Relaxed crystal structures

TiAl2Si (I4/mmm), relaxed in r2SCAN:
{"group": "I4/mmm", "cell": {"a": 3.723, "c": 8.553}, "sites": [["Ti", "2a", 0, 0, 0], ["Si", "2b", 0, 0, 0.5], ["Al", "4d", 0, 0.5, 0.25]]}

Ti3Al7Si2 (Immm), relaxed in r2SCAN:
{"group": "Immm", "cell": {"a": 3.742, "b": 11.264, "c": 8.587}, "sites": [["Al", "2a", 0, 0, 0], ["Si", "4g", 0, 0.3351, 0], ["Ti", "2c", 0.5, 0.5, 0], ["Ti", "4h", 0, 0.3245, 0.5], ["Al", "4j", 0.5, 0, 0.2464], ["Al", "8l", 0, 0.167, 0.2472]]}

TiAl2Si (I-4m2), relaxed in r2SCAN:
{"group": "I-4m2", "cell": {"a": 3.759, "c": 8.273}, "sites": [["Ti", "2a", 0, 0, 0], ["Al", "2b", 0, 0, 0.5], ["Al", "2c", 0, 0.5, 0.25], ["Si", "2d", 0, 0.5, 0.75]]}

TiAl2Ge (I4/mmm), relaxed in r2SCAN:
{"group": "I4/mmm", "cell": {"a": 3.769, "c": 8.724}, "sites": [["Ti", "2a", 0, 0, 0], ["Ge", "2b", 0, 0, 0.5], ["Al", "4d", 0, 0.5, 0.25]]}

Ti3Al7Ge2 (C2/m), relaxed in r2SCAN:
{"group": "C2/m", "cell": {"a": 13.778, "b": 5.355, "c": 5.096, "beta": 97.48}, "sites": [["Al", "2a", 0, 0, 0], ["Ti", "2b", 0, 0.5, 0], ["Al", "4h", 0, 0.2486, 0.5], ["Ti", "4i", 0.1701, 0, 0.3401], ["Ge", "4i", 0.6657, 0, 0.3352], ["Al", "8j", 0.1651, 0.2492, 0.839]]}
